Relaxed structures from a DFT study of an adlayer of atomic Cl on Al-terminated RuAl(100)

They can include metastable forms and reference structures, such as a clean host or a free molecule. Learned potentials proposed many of the starting structures, and made any amorphous part.

A slab (Al48Cl11Ru36), relaxed in rev-vdW-DF2 with the first 48 atoms held:
95
Lattice="10.7907 0 0 -4.1503 9.9606 0 0 0 25" pbc="T T F"
Al 0 0 6
Al 4.15 0.83 6
Al 8.3 1.66 6
Al 1.66 2.49 6
Al 5.81 3.32 6
Al -0.83 4.15 6
Al 3.32 4.98 6
Al 7.471 5.81 6
Al 0.83 6.64 6
Al 4.98 7.471 6
Al -1.66 8.3 6
Al 2.49 9.131 6
Ru 2.075 0.415 7.496
Ru 6.225 1.245 7.496
Ru -0.415 2.075 7.496
Ru 3.735 2.905 7.496
Ru 7.886 3.735 7.496
Ru 1.245 4.565 7.496
Ru 5.395 5.395 7.496
Ru -1.245 6.225 7.496
Ru 2.905 7.056 7.496
Ru 7.055 7.886 7.496
Ru 0.415 8.716 7.496
Ru 4.565 9.546 7.496
Al 0 0 8.993
Al 4.15 0.83 8.993
Al 8.3 1.66 8.993
Al 1.66 2.49 8.993
Al 5.81 3.32 8.993
Al -0.83 4.15 8.993
Al 3.32 4.98 8.993
Al 7.471 5.81 8.993
Al 0.83 6.64 8.993
Al 4.98 7.471 8.993
Al -1.66 8.3 8.993
Al 2.49 9.131 8.993
Ru 2.075 0.415 10.489
Ru 6.225 1.245 10.489
Ru -0.415 2.075 10.489
Ru 3.735 2.905 10.489
Ru 7.886 3.735 10.489
Ru 1.245 4.565 10.489
Ru 5.395 5.395 10.489
Ru -1.245 6.225 10.489
Ru 2.905 7.056 10.489
Ru 7.055 7.886 10.489
Ru 0.415 8.716 10.489
Ru 4.565 9.546 10.489
Al 4.15 0.83 11.982
Al 8.304 1.663 11.987
Al 1.67 2.483 11.991
Al 5.825 3.341 11.976
Al -0.819 4.143 11.993
Al 3.321 4.985 11.987
Al 7.471 5.81 11.995
Al 0.829 6.636 11.987
Al 4.969 7.478 11.992
Al -1.674 8.279 11.976
Al 2.48 9.137 11.991
Al 6.637 9.958 11.987
Ru 2.086 0.371 13.487
Ru 6.214 1.289 13.488
Ru -0.403 2.052 13.504
Ru 3.78 2.913 13.487
Ru 7.9 3.728 13.499
Ru 1.27 4.562 13.504
Ru 5.384 5.405 13.498
Ru -1.233 6.215 13.499
Ru 2.88 7.058 13.503
Ru 7.042 7.892 13.499
Ru 0.37 8.709 13.488
Ru 4.553 9.569 13.503
Al 1.694 2.467 14.884
Al 7.471 5.81 14.945
Al 4.952 7.49 14.949
Al 2.458 9.152 14.884
Al 4.152 0.829 15
Al 8.315 1.671 15.04
Al 5.845 3.372 15.042
Al -0.801 4.131 14.95
Al 3.324 5 15.039
Al 0.827 6.622 15.04
Al -1.695 8.249 15.043
Al 6.624 9.949 15.039
Cl 9.544 0.829 16.801
Cl 2.71 1.792 16.813
Cl 7.135 2.601 16.79
Cl 4.639 4.274 16.787
Cl 2.075 5.811 16.802
Cl -0.488 7.351 16.788
Cl -2.989 9.018 16.788
Cl 1.47 9.809 16.819
Cl -0.46 3.903 17.062
Cl 7.474 5.808 17.084
Cl 4.62 7.711 17.062

A slab (Al48Cl12Ru36), relaxed in rev-vdW-DF2 with the first 48 atoms held:
96
Lattice="10.7907 0 0 -4.1503 9.9606 0 0 0 25" pbc="T T F"
Al 0 0 6
Al 4.15 0.83 6
Al 8.3 1.66 6
Al 1.66 2.49 6
Al 5.81 3.32 6
Al -0.83 4.15 6
Al 3.32 4.98 6
Al 7.471 5.81 6
Al 0.83 6.64 6
Al 4.98 7.471 6
Al -1.66 8.3 6
Al 2.49 9.131 6
Ru 2.075 0.415 7.496
Ru 6.225 1.245 7.496
Ru -0.415 2.075 7.496
Ru 3.735 2.905 7.496
Ru 7.886 3.735 7.496
Ru 1.245 4.565 7.496
Ru 5.395 5.395 7.496
Ru -1.245 6.225 7.496
Ru 2.905 7.056 7.496
Ru 7.055 7.886 7.496
Ru 0.415 8.716 7.496
Ru 4.565 9.546 7.496
Al 0 0 8.993
Al 4.15 0.83 8.993
Al 8.3 1.66 8.993
Al 1.66 2.49 8.993
Al 5.81 3.32 8.993
Al -0.83 4.15 8.993
Al 3.32 4.98 8.993
Al 7.471 5.81 8.993
Al 0.83 6.64 8.993
Al 4.98 7.471 8.993
Al -1.66 8.3 8.993
Al 2.49 9.131 8.993
Ru 2.075 0.415 10.489
Ru 6.225 1.245 10.489
Ru -0.415 2.075 10.489
Ru 3.735 2.905 10.489
Ru 7.886 3.735 10.489
Ru 1.245 4.565 10.489
Ru 5.395 5.395 10.489
Ru -1.245 6.225 10.489
Ru 2.905 7.056 10.489
Ru 7.055 7.886 10.489
Ru 0.415 8.716 10.489
Ru 4.565 9.546 10.489
Al 0 0 11.995
Al 4.15 0.831 11.981
Al 8.301 1.66 11.995
Al 1.661 2.491 11.981
Al 5.81 3.321 11.995
Al -0.83 4.151 11.981
Al 3.32 4.98 11.995
Al 7.471 5.811 11.981
Al 0.83 6.641 11.995
Al 4.981 7.471 11.981
Al -1.66 8.3 11.995
Al 2.49 9.131 11.981
Ru 2.086 0.431 13.494
Ru 6.215 1.23 13.493
Ru -0.404 2.091 13.494
Ru 3.725 2.89 13.493
Ru 7.896 3.752 13.494
Ru 1.235 4.55 13.493
Ru 5.406 5.412 13.494
Ru -1.255 6.21 13.493
Ru 2.916 7.072 13.494
Ru 7.045 7.87 13.493
Ru 0.426 8.732 13.494
Ru 4.555 9.53 13.493
Al 0 0 14.937
Al 8.3 1.66 14.937
Al 5.811 3.32 14.937
Al 3.32 4.981 14.937
Al 0.83 6.64 14.937
Al -1.66 8.301 14.937
Al 4.152 0.834 15.059
Al 1.663 2.494 15.059
Al -0.827 4.154 15.059
Al 7.473 5.814 15.059
Al 4.982 7.474 15.059
Al 2.492 9.134 15.059
Cl 5.395 -0.001 16.788
Cl 2.906 1.66 16.788
Cl 0.415 3.319 16.788
Cl -2.075 4.98 16.788
Cl 6.225 6.64 16.787
Cl 3.735 8.301 16.788
Cl 0.002 0.003 17.076
Cl 8.303 1.663 17.076
Cl 5.813 3.324 17.076
Cl 3.323 4.983 17.076
Cl 0.833 6.643 17.076
Cl -1.658 8.303 17.076

A slab (Al48Cl12Ru36), relaxed in rev-vdW-DF2 with the first 48 atoms held:
96
Lattice="10.7907 0 0 -4.1503 9.9606 0 0 0 25" pbc="T T F"
Al 0 0 6
Al 4.15 0.83 6
Al 8.3 1.66 6
Al 1.66 2.49 6
Al 5.81 3.32 6
Al -0.83 4.15 6
Al 3.32 4.98 6
Al 7.471 5.81 6
Al 0.83 6.64 6
Al 4.98 7.471 6
Al -1.66 8.3 6
Al 2.49 9.131 6
Ru 2.075 0.415 7.496
Ru 6.225 1.245 7.496
Ru -0.415 2.075 7.496
Ru 3.735 2.905 7.496
Ru 7.886 3.735 7.496
Ru 1.245 4.565 7.496
Ru 5.395 5.395 7.496
Ru -1.245 6.225 7.496
Ru 2.905 7.056 7.496
Ru 7.055 7.886 7.496
Ru 0.415 8.716 7.496
Ru 4.565 9.546 7.496
Al 0 0 8.993
Al 4.15 0.83 8.993
Al 8.3 1.66 8.993
Al 1.66 2.49 8.993
Al 5.81 3.32 8.993
Al -0.83 4.15 8.993
Al 3.32 4.98 8.993
Al 7.471 5.81 8.993
Al 0.83 6.64 8.993
Al 4.98 7.471 8.993
Al -1.66 8.3 8.993
Al 2.49 9.131 8.993
Ru 2.075 0.415 10.489
Ru 6.225 1.245 10.489
Ru -0.415 2.075 10.489
Ru 3.735 2.905 10.489
Ru 7.886 3.735 10.489
Ru 1.245 4.565 10.489
Ru 5.395 5.395 10.489
Ru -1.245 6.225 10.489
Ru 2.905 7.056 10.489
Ru 7.055 7.886 10.489
Ru 0.415 8.716 10.489
Ru 4.565 9.546 10.489
Al 0 0 11.995
Al 4.15 0.83 11.98
Al 8.301 1.66 11.995
Al 1.661 2.49 11.981
Al 5.81 3.32 11.995
Al -0.831 4.15 11.981
Al 3.32 4.98 11.995
Al 7.47 5.81 11.981
Al 0.83 6.641 11.995
Al 4.981 7.47 11.98
Al -1.661 8.3 11.995
Al 2.49 9.131 11.981
Ru 2.086 0.43 13.494
Ru 6.214 1.229 13.494
Ru -0.404 2.091 13.493
Ru 3.725 2.889 13.494
Ru 7.896 3.752 13.494
Ru 1.234 4.549 13.493
Ru 5.406 5.411 13.495
Ru -1.256 6.209 13.494
Ru 2.917 7.071 13.493
Ru 7.045 7.869 13.494
Ru 0.425 8.733 13.493
Ru 4.555 9.529 13.494
Al 0.001 0 14.936
Al 8.3 1.66 14.936
Al 5.81 3.32 14.938
Al 3.32 4.98 14.936
Al 0.83 6.642 14.935
Al -1.661 8.3 14.938
Al 4.15 0.831 15.064
Al 1.662 2.488 15.061
Al -0.833 4.151 15.062
Al 7.47 5.812 15.064
Al 4.982 7.47 15.063
Al 2.489 9.13 15.061
Cl 5.395 -0.001 16.791
Cl 2.905 1.66 16.793
Cl 0.416 3.321 16.788
Cl -2.075 4.982 16.792
Cl 6.225 6.64 16.793
Cl 3.735 8.301 16.79
Cl 8.302 1.661 17.076
Cl 5.809 3.322 17.079
Cl 3.319 4.981 17.076
Cl 0.829 6.641 17.075
Cl -1.659 8.301 17.078
Cl -4.148 9.959 17.077

A slab (Al48Cl12Ru36), relaxed in rev-vdW-DF2 with the first 48 atoms held:
96
Lattice="10.7907 0 0 -4.1503 9.9606 0 0 0 25" pbc="T T F"
Al 0 0 6
Al 4.15 0.83 6
Al 8.3 1.66 6
Al 1.66 2.49 6
Al 5.81 3.32 6
Al -0.83 4.15 6
Al 3.32 4.98 6
Al 7.471 5.81 6
Al 0.83 6.64 6
Al 4.98 7.471 6
Al -1.66 8.3 6
Al 2.49 9.131 6
Ru 2.075 0.415 7.496
Ru 6.225 1.245 7.496
Ru -0.415 2.075 7.496
Ru 3.735 2.905 7.496
Ru 7.886 3.735 7.496
Ru 1.245 4.565 7.496
Ru 5.395 5.395 7.496
Ru -1.245 6.225 7.496
Ru 2.905 7.056 7.496
Ru 7.055 7.886 7.496
Ru 0.415 8.716 7.496
Ru 4.565 9.546 7.496
Al 0 0 8.993
Al 4.15 0.83 8.993
Al 8.3 1.66 8.993
Al 1.66 2.49 8.993
Al 5.81 3.32 8.993
Al -0.83 4.15 8.993
Al 3.32 4.98 8.993
Al 7.471 5.81 8.993
Al 0.83 6.64 8.993
Al 4.98 7.471 8.993
Al -1.66 8.3 8.993
Al 2.49 9.131 8.993
Ru 2.075 0.415 10.489
Ru 6.225 1.245 10.489
Ru -0.415 2.075 10.489
Ru 3.735 2.905 10.489
Ru 7.886 3.735 10.489
Ru 1.245 4.565 10.489
Ru 5.395 5.395 10.489
Ru -1.245 6.225 10.489
Ru 2.905 7.056 10.489
Ru 7.055 7.886 10.489
Ru 0.415 8.716 10.489
Ru 4.565 9.546 10.489
Al 4.146 0.834 11.91
Al 5.819 3.314 11.91
Al 7.466 5.812 11.91
Al -1.651 8.295 11.909
Al 10.748 0.028 12.01
Al 8.337 1.636 12.012
Al 1.629 2.51 12.013
Al -0.79 4.123 12.018
Al 3.277 5.009 12.009
Al 0.866 6.617 12.011
Al 4.95 7.492 12.013
Al 2.531 9.104 12.018
Ru 2.103 0.376 13.416
Ru 6.166 1.277 13.43
Ru 3.779 2.896 13.415
Ru 7.833 3.778 13.43
Ru 5.421 5.358 13.415
Ru -1.306 6.257 13.428
Ru 7.102 7.875 13.416
Ru 0.362 8.759 13.428
Ru -0.394 2.066 13.644
Ru 1.262 4.549 13.643
Ru 2.927 7.047 13.643
Ru 4.582 9.529 13.644
Al 8.155 1.757 14.833
Al 0.686 6.736 14.828
Al 4.163 0.824 14.9
Al -0.999 4.263 14.898
Al 7.481 5.801 14.9
Al 2.321 9.243 14.898
Al 1.895 2.334 14.966
Al 5.871 3.28 14.978
Al 3.555 4.824 14.991
Al 5.215 7.314 14.966
Al -1.597 8.258 14.987
Al -3.916 9.805 14.989
Cl -0.023 1.812 16.288
Cl 1.642 4.306 16.292
Cl 3.297 6.789 16.292
Cl 4.959 9.286 16.288
Cl -0.017 7.205 16.849
Cl 3.244 1.434 16.853
Cl 7.48 2.207 16.863
Cl 4.809 3.988 16.859
Cl 6.564 6.415 16.852
Cl -2.675 8.977 16.859
Cl -1.424 4.549 17.01
Cl 1.893 9.526 17.01

A slab (Al48Cl12Ru36), relaxed in rev-vdW-DF2 with the first 48 atoms held:
96
Lattice="10.7907 0 0 -4.1503 9.9606 0 0 0 25" pbc="T T F"
Al 0 0 6
Al 4.15 0.83 6
Al 8.3 1.66 6
Al 1.66 2.49 6
Al 5.81 3.32 6
Al -0.83 4.15 6
Al 3.32 4.98 6
Al 7.471 5.81 6
Al 0.83 6.64 6
Al 4.98 7.471 6
Al -1.66 8.3 6
Al 2.49 9.131 6
Ru 2.075 0.415 7.496
Ru 6.225 1.245 7.496
Ru -0.415 2.075 7.496
Ru 3.735 2.905 7.496
Ru 7.886 3.735 7.496
Ru 1.245 4.565 7.496
Ru 5.395 5.395 7.496
Ru -1.245 6.225 7.496
Ru 2.905 7.056 7.496
Ru 7.055 7.886 7.496
Ru 0.415 8.716 7.496
Ru 4.565 9.546 7.496
Al 0 0 8.993
Al 4.15 0.83 8.993
Al 8.3 1.66 8.993
Al 1.66 2.49 8.993
Al 5.81 3.32 8.993
Al -0.83 4.15 8.993
Al 3.32 4.98 8.993
Al 7.471 5.81 8.993
Al 0.83 6.64 8.993
Al 4.98 7.471 8.993
Al -1.66 8.3 8.993
Al 2.49 9.131 8.993
Ru 2.075 0.415 10.489
Ru 6.225 1.245 10.489
Ru -0.415 2.075 10.489
Ru 3.735 2.905 10.489
Ru 7.886 3.735 10.489
Ru 1.245 4.565 10.489
Ru 5.395 5.395 10.489
Ru -1.245 6.225 10.489
Ru 2.905 7.056 10.489
Ru 7.055 7.886 10.489
Ru 0.415 8.716 10.489
Ru 4.565 9.546 10.489
Al 4.159 0.824 11.91
Al 5.806 3.323 11.91
Al 7.479 5.804 11.91
Al -1.664 8.303 11.91
Al 10.76 0.021 12.013
Al 8.341 1.633 12.019
Al 1.617 2.519 12.009
Al -0.794 4.126 12.012
Al 3.289 5.001 12.013
Al 0.871 6.613 12.019
Al 4.937 7.499 12.009
Al 2.526 9.107 12.012
Ru 2.12 0.405 13.415
Ru 6.173 1.287 13.429
Ru 3.762 2.868 13.415
Ru 7.826 3.767 13.429
Ru 5.44 5.385 13.415
Ru -1.297 6.268 13.429
Ru 7.082 7.848 13.415
Ru 0.356 8.747 13.429
Ru -0.398 2.059 13.644
Ru 1.267 4.556 13.644
Ru 2.922 7.039 13.644
Ru 4.587 9.536 13.644
Al -0.975 4.247 14.832
Al 2.345 9.227 14.833
Al 8.132 1.773 14.898
Al 5.823 3.312 14.9
Al 0.661 6.753 14.898
Al -1.647 8.292 14.9
Al 4.211 0.789 14.979
Al 1.895 2.334 14.99
Al 3.555 4.824 14.966
Al 7.531 5.77 14.979
Al 5.215 7.314 14.99
Al -3.915 9.804 14.966
Cl -0.018 1.814 16.29
Cl 1.638 4.299 16.29
Cl 3.302 6.795 16.29
Cl 4.959 9.28 16.29
Cl 3.146 1.499 16.858
Cl 4.904 3.924 16.852
Cl -1.657 4.702 16.86
Cl 6.466 6.48 16.858
Cl -2.567 8.905 16.852
Cl 1.665 9.681 16.861
Cl 7.705 2.057 17.009
Cl 0.234 7.037 17.009

A slab (Al48Cl13Ru36), relaxed in rev-vdW-DF2 with the first 48 atoms held:
97
Lattice="10.7907 0 0 -4.1503 9.9606 0 0 0 25" pbc="T T F"
Al 0 0 6
Al 4.15 0.83 6
Al 8.3 1.66 6
Al 1.66 2.49 6
Al 5.81 3.32 6
Al -0.83 4.15 6
Al 3.32 4.98 6
Al 7.471 5.81 6
Al 0.83 6.64 6
Al 4.98 7.471 6
Al -1.66 8.3 6
Al 2.49 9.131 6
Ru 2.075 0.415 7.496
Ru 6.225 1.245 7.496
Ru -0.415 2.075 7.496
Ru 3.735 2.905 7.496
Ru 7.886 3.735 7.496
Ru 1.245 4.565 7.496
Ru 5.395 5.395 7.496
Ru -1.245 6.225 7.496
Ru 2.905 7.056 7.496
Ru 7.055 7.886 7.496
Ru 0.415 8.716 7.496
Ru 4.565 9.546 7.496
Al 0 0 8.993
Al 4.15 0.83 8.993
Al 8.3 1.66 8.993
Al 1.66 2.49 8.993
Al 5.81 3.32 8.993
Al -0.83 4.15 8.993
Al 3.32 4.98 8.993
Al 7.471 5.81 8.993
Al 0.83 6.64 8.993
Al 4.98 7.471 8.993
Al -1.66 8.3 8.993
Al 2.49 9.131 8.993
Ru 2.075 0.415 10.489
Ru 6.225 1.245 10.489
Ru -0.415 2.075 10.489
Ru 3.735 2.905 10.489
Ru 7.886 3.735 10.489
Ru 1.245 4.565 10.489
Ru 5.395 5.395 10.489
Ru -1.245 6.225 10.489
Ru 2.905 7.056 10.489
Ru 7.055 7.886 10.489
Ru 0.415 8.716 10.489
Ru 4.565 9.546 10.489
Al 4.133 0.841 11.921
Al 7.518 5.779 11.938
Al 4.966 7.479 11.94
Al 8.343 1.633 11.999
Al 1.642 2.502 12.013
Al 5.822 3.412 11.952
Al -0.788 4.122 12.022
Al 3.336 5.007 12.017
Al 0.871 6.611 11.998
Al -1.74 8.255 11.951
Al 2.47 9.144 11.97
Al 6.621 9.937 12.017
Ru 2.101 0.358 13.438
Ru 6.154 1.338 13.405
Ru 3.799 2.903 13.438
Ru 0.302 8.745 13.405
Ru 7.882 3.7 13.482
Ru -1.214 6.242 13.482
Ru 2.939 7.09 13.49
Ru 4.547 9.5 13.491
Ru -0.386 2.039 13.592
Ru 1.289 4.552 13.592
Ru 5.508 5.526 13.578
Ru 6.98 7.733 13.575
Al 8.173 1.651 14.909
Al 1.892 2.336 14.94
Al 5.837 3.375 14.946
Al -0.896 4.194 14.925
Al 3.537 5.049 14.936
Al 0.788 6.761 14.91
Al -1.701 8.256 14.945
Al 2.091 9.398 14.865
Al 6.658 9.733 14.939
Al 7.696 5.661 14.953
Al 4.093 0.868 15.068
Cl 3.855 8.22 15.357
Cl 0.053 1.692 16.145
Cl 1.784 4.28 16.146
Al 5.739 6.958 16.098
Cl 1.285 9.933 16.818
Cl 2.95 1.626 16.913
Cl 8.118 1.343 17.037
Cl 1.055 6.93 17.037
Cl 5.636 3.254 17.064
Cl -1.014 4.277 17.091
Cl -1.663 8.48 17.064
Cl 7.349 5.888 17.174
Cl 4.103 5.964 17.214
Cl 6.038 8.861 17.203

A slab (Al48Cl13Ru36), relaxed in rev-vdW-DF2 with the first 48 atoms held:
97
Lattice="10.7907 0 0 -4.1503 9.9606 0 0 0 25" pbc="T T F"
Al 0 0 6
Al 4.15 0.83 6
Al 8.3 1.66 6
Al 1.66 2.49 6
Al 5.81 3.32 6
Al -0.83 4.15 6
Al 3.32 4.98 6
Al 7.471 5.81 6
Al 0.83 6.64 6
Al 4.98 7.471 6
Al -1.66 8.3 6
Al 2.49 9.131 6
Ru 2.075 0.415 7.496
Ru 6.225 1.245 7.496
Ru -0.415 2.075 7.496
Ru 3.735 2.905 7.496
Ru 7.886 3.735 7.496
Ru 1.245 4.565 7.496
Ru 5.395 5.395 7.496
Ru -1.245 6.225 7.496
Ru 2.905 7.056 7.496
Ru 7.055 7.886 7.496
Ru 0.415 8.716 7.496
Ru 4.565 9.546 7.496
Al 0 0 8.993
Al 4.15 0.83 8.993
Al 8.3 1.66 8.993
Al 1.66 2.49 8.993
Al 5.81 3.32 8.993
Al -0.83 4.15 8.993
Al 3.32 4.98 8.993
Al 7.471 5.81 8.993
Al 0.83 6.64 8.993
Al 4.98 7.471 8.993
Al -1.66 8.3 8.993
Al 2.49 9.131 8.993
Ru 2.075 0.415 10.489
Ru 6.225 1.245 10.489
Ru -0.415 2.075 10.489
Ru 3.735 2.905 10.489
Ru 7.886 3.735 10.489
Ru 1.245 4.565 10.489
Ru 5.395 5.395 10.489
Ru -1.245 6.225 10.489
Ru 2.905 7.056 10.489
Ru 7.055 7.886 10.489
Ru 0.415 8.716 10.489
Ru 4.565 9.546 10.489
Al 8.282 1.631 11.916
Al -0.83 4.15 11.877
Al 0.849 6.669 11.916
Al 2.49 9.131 11.91
Al 4.106 0.861 12.01
Al 1.682 2.476 12.011
Al 5.784 3.341 12.011
Al 3.347 4.96 12.011
Al 7.449 5.824 12.011
Al 5.024 7.439 12.01
Al -1.69 8.317 12.009
Al -4.121 9.944 12.009
Ru 6.25 1.202 13.441
Ru -0.502 2.131 13.429
Ru 7.973 3.678 13.428
Ru 1.158 4.623 13.428
Ru -1.159 6.169 13.429
Ru 2.881 7.099 13.441
Ru 0.463 8.713 13.44
Ru 4.517 9.548 13.44
Ru 2.078 0.417 13.602
Ru 3.735 2.904 13.605
Ru 5.396 5.397 13.605
Ru 7.052 7.883 13.602
Al 10.578 0.117 14.877
Al 1.462 2.621 14.903
Al 6.013 3.161 14.881
Al 3.118 5.139 14.881
Al 7.669 5.679 14.903
Al -1.448 8.183 14.877
Al 2.49 9.13 14.906
Al 4.329 0.716 15.019
Al 8.266 1.594 15.048
Al 0.864 6.706 15.047
Al 4.801 7.585 15.02
Al -0.83 4.15 15.068
Cl 1.679 0.551 16.134
Cl 3.444 3.239 16.134
Cl 5.687 5.062 16.134
Cl 7.451 7.75 16.135
Cl 9.499 0.637 16.826
Cl 6.951 2.373 16.829
Cl 2.18 5.928 16.829
Cl -0.368 7.663 16.826
Cl 0.418 3.298 16.867
Cl -2.078 5.003 16.867
Cl 2.49 9.131 17.023
Cl 4.258 0.788 17.252
Cl 4.873 7.512 17.252

A slab (Al48Cl13Ru36), relaxed in rev-vdW-DF2 with the first 48 atoms held:
97
Lattice="10.7907 0 0 -4.1503 9.9606 0 0 0 25" pbc="T T F"
Al 0 0 6
Al 4.15 0.83 6
Al 8.3 1.66 6
Al 1.66 2.49 6
Al 5.81 3.32 6
Al -0.83 4.15 6
Al 3.32 4.98 6
Al 7.471 5.81 6
Al 0.83 6.64 6
Al 4.98 7.471 6
Al -1.66 8.3 6
Al 2.49 9.131 6
Ru 2.075 0.415 7.496
Ru 6.225 1.245 7.496
Ru -0.415 2.075 7.496
Ru 3.735 2.905 7.496
Ru 7.886 3.735 7.496
Ru 1.245 4.565 7.496
Ru 5.395 5.395 7.496
Ru -1.245 6.225 7.496
Ru 2.905 7.056 7.496
Ru 7.055 7.886 7.496
Ru 0.415 8.716 7.496
Ru 4.565 9.546 7.496
Al 0 0 8.993
Al 4.15 0.83 8.993
Al 8.3 1.66 8.993
Al 1.66 2.49 8.993
Al 5.81 3.32 8.993
Al -0.83 4.15 8.993
Al 3.32 4.98 8.993
Al 7.471 5.81 8.993
Al 0.83 6.64 8.993
Al 4.98 7.471 8.993
Al -1.66 8.3 8.993
Al 2.49 9.131 8.993
Ru 2.075 0.415 10.489
Ru 6.225 1.245 10.489
Ru -0.415 2.075 10.489
Ru 3.735 2.905 10.489
Ru 7.886 3.735 10.489
Ru 1.245 4.565 10.489
Ru 5.395 5.395 10.489
Ru -1.245 6.225 10.489
Ru 2.905 7.056 10.489
Ru 7.055 7.886 10.489
Ru 0.415 8.716 10.489
Ru 4.565 9.546 10.489
Al 4.959 7.46 11.889
Al 0.053 0.037 11.951
Al 4.168 0.885 11.98
Al 8.278 1.668 11.992
Al 1.698 2.486 11.983
Al 5.815 3.29 11.986
Al -0.835 4.182 11.993
Al 3.301 4.91 11.961
Al 7.493 5.803 11.986
Al 0.791 6.661 11.999
Al -1.668 8.28 11.999
Al 2.477 9.136 11.966
Ru 5.348 5.42 13.404
Ru 2.955 7.032 13.417
Ru 6.936 7.907 13.429
Ru 0.412 8.786 13.449
Ru 4.62 9.499 13.416
Ru 2.139 0.41 13.508
Ru 6.248 1.216 13.511
Ru -0.391 2.073 13.456
Ru 1.247 4.587 13.487
Ru 7.939 3.754 13.559
Ru -1.28 6.242 13.609
Ru 3.732 2.908 13.655
Al 5.791 3.371 14.747
Al 8.398 1.563 14.874
Al 1.607 2.47 14.875
Al 3.262 5.043 14.862
Al 7.251 5.863 14.901
Al 0.921 6.702 14.854
Al 2.612 8.949 14.917
Al 10.716 0.066 14.986
Al -0.649 4.083 14.963
Al 4.964 7.44 15.016
Al -2.125 8.283 15.042
Cl -0.572 9.804 15.384
Cl 6.199 0.842 16.099
Cl 7.453 3.609 16.326
Cl -1.711 6.46 16.272
Cl 9.379 1.169 16.84
Al 3.894 2.947 16.766
Cl 6.037 6.218 16.823
Cl 3.893 8.339 16.815
Cl 0.992 7.429 16.932
Cl -3.294 9.071 16.907
Cl -0.258 4.1 17.108
Cl 1.981 1.948 17.154
Cl 3.118 5.022 17.157
Cl 5.051 2.583 18.513

A slab (Al48Cl13Ru36), relaxed in rev-vdW-DF2 with the first 48 atoms held:
97
Lattice="10.7907 0 0 -4.1503 9.9606 0 0 0 25" pbc="T T F"
Al 0 0 6
Al 4.15 0.83 6
Al 8.3 1.66 6
Al 1.66 2.49 6
Al 5.81 3.32 6
Al -0.83 4.15 6
Al 3.32 4.98 6
Al 7.471 5.81 6
Al 0.83 6.64 6
Al 4.98 7.471 6
Al -1.66 8.3 6
Al 2.49 9.131 6
Ru 2.075 0.415 7.496
Ru 6.225 1.245 7.496
Ru -0.415 2.075 7.496
Ru 3.735 2.905 7.496
Ru 7.886 3.735 7.496
Ru 1.245 4.565 7.496
Ru 5.395 5.395 7.496
Ru -1.245 6.225 7.496
Ru 2.905 7.056 7.496
Ru 7.055 7.886 7.496
Ru 0.415 8.716 7.496
Ru 4.565 9.546 7.496
Al 0 0 8.993
Al 4.15 0.83 8.993
Al 8.3 1.66 8.993
Al 1.66 2.49 8.993
Al 5.81 3.32 8.993
Al -0.83 4.15 8.993
Al 3.32 4.98 8.993
Al 7.471 5.81 8.993
Al 0.83 6.64 8.993
Al 4.98 7.471 8.993
Al -1.66 8.3 8.993
Al 2.49 9.131 8.993
Ru 2.075 0.415 10.489
Ru 6.225 1.245 10.489
Ru -0.415 2.075 10.489
Ru 3.735 2.905 10.489
Ru 7.886 3.735 10.489
Ru 1.245 4.565 10.489
Ru 5.395 5.395 10.489
Ru -1.245 6.225 10.489
Ru 2.905 7.056 10.489
Ru 7.055 7.886 10.489
Ru 0.415 8.716 10.489
Ru 4.565 9.546 10.489
Al 4.991 7.471 11.946
Al 0.022 0.04 11.964
Al 4.122 0.832 11.985
Al 8.301 1.666 11.992
Al 1.653 2.487 12.015
Al 5.791 3.351 11.996
Al -0.824 4.119 11.992
Al 3.318 4.975 11.999
Al 7.46 5.819 11.97
Al 0.864 6.631 11.992
Al -1.657 8.3 11.985
Al 2.503 9.126 11.973
Ru 7.056 7.927 13.45
Ru 4.603 9.546 13.447
Ru 2.085 0.403 13.538
Ru 6.18 1.263 13.464
Ru 3.734 2.915 13.537
Ru 7.851 3.768 13.491
Ru 1.251 4.566 13.538
Ru 5.391 5.467 13.511
Ru -1.21 6.189 13.467
Ru 2.977 7.08 13.486
Ru 0.45 8.699 13.473
Ru -0.439 2.066 13.559
Al 8.256 1.665 14.883
Al 7.503 5.869 14.87
Al -1.633 8.279 14.864
Al 2.478 9.174 14.91
Al 6.646 9.922 14.93
Al 4.131 0.801 14.977
Al 1.614 2.424 14.982
Al -0.851 4.124 14.98
Al 0.793 6.678 15.034
Al 5.848 3.287 15.051
Al 3.192 4.817 15.225
Cl 4.498 6.758 15.301
Cl 7.317 2.271 16.813
Cl -0.791 7.639 16.809
Cl 4.595 3.975 16.874
Cl 1.88 5.821 16.869
Cl 3.006 8.958 16.967
Cl 4.326 0.7 17.094
Cl 1.59 2.415 17.115
Cl -1.028 4.292 17.1
Cl 7.09 6.082 17.163
Cl 6.382 9.642 17.235
Al 6.591 7.8 18.552
Cl 4.748 7.271 19.384
Cl -2.564 8.175 19.794
